Relaxed structures: MgZn2P2

In MgZn2P2, a fraction x of the Mg atoms was replaced by Cd. Every composition used one cell of 10 atoms with 2 of these sites, and the atoms and the lattice relaxed.

MgZn2P2 (C2/m), relaxed in r2SCAN (VASP):
{"group": "C2/m", "cell": {"a": 6.785, "b": 3.917, "c": 6.48, "beta": 90.04}, "sites": [["Mg", "2a", 0, 0, 0], ["P", "4i", 0.1669, 0.5, 0.2434], ["Zn", "4i", 0.1663, 0.5, 0.6326]]}

MgZn2P2 (C2/m), relaxed in PBEsol (VASP):
{"group": "C2/m", "cell": {"a": 6.756, "b": 3.902, "c": 6.44, "beta": 90.01}, "sites": [["Mg", "2a", 0, 0, 0], ["P", "4i", 0.1667, 0.5, 0.758], ["Zn", "4i", 0.1667, 0.5, 0.3688]]}

MgZn2P2 (C2/m), relaxed in SOGGA (VASP):
{"group": "C2/m", "cell": {"a": 6.732, "b": 3.888, "c": 6.404, "beta": 90.01}, "sites": [["Mg", "2a", 0, 0, 0], ["P", "4i", 0.1667, 0.5, 0.2414], ["Zn", "4i", 0.1666, 0.5, 0.6304]]}

MgCdZn4P4 (C2/m), relaxed in PBEsol (VASP):
{"group": "C2/m", "cell": {"a": 14.714, "b": 3.918, "c": 6.794, "beta": 117.29}, "sites": [["Cd", "2a", 0, 0, 0], ["Mg", "2d", 0, 0.5, 0.5], ["P", "4i", 0.1228, 0, 0.4588], ["P", "4i", 0.1229, 0.5, 0.9545], ["Zn", "4i", 0.1845, 0.5, 0.352], ["Zn", "4i", 0.1865, 0, 0.852]]}

MgCdZn4P4 (C2/m), relaxed in SOGGA (VASP):
{"group": "C2/m", "cell": {"a": 14.629, "b": 3.905, "c": 6.764, "beta": 117.4}, "sites": [["Cd", "2a", 0, 0, 0], ["Mg", "2d", 0, 0.5, 0.5], ["P", "4i", 0.1224, 0.5, 0.9538], ["P", "4i", 0.1224, 0, 0.4581], ["Zn", "4i", 0.1848, 0.5, 0.3522], ["Zn", "4i", 0.1868, 0, 0.8524]]}

CdZn2P2 (C2/m), relaxed in r2SCAN (VASP):
{"group": "C2/m", "cell": {"a": 6.857, "b": 3.962, "c": 6.696, "beta": 90.08}, "sites": [["Cd", "2a", 0, 0, 0], ["P", "4i", 0.1667, 0.5, 0.7472], ["Zn", "4i", 0.1668, 0.5, 0.3697]]}

CdZn2P2 (C2/m), relaxed in PBEsol (VASP):
{"group": "C2/m", "cell": {"a": 6.81, "b": 3.925, "c": 6.645, "beta": 90.08}, "sites": [["Cd", "2a", 0, 0, 0], ["P", "4i", 0.1661, 0.5, 0.2489], ["Zn", "4i", 0.1665, 0.5, 0.6266]]}

CdZn2P2 (C2/m), relaxed in SOGGA (VASP):
{"group": "C2/m", "cell": {"a": 6.778, "b": 3.91, "c": 6.593, "beta": 90.01}, "sites": [["Cd", "2a", 0, 0, 0], ["P", "4i", 0.1664, 0.5, 0.7524], ["Zn", "4i", 0.1666, 0.5, 0.3742]]}
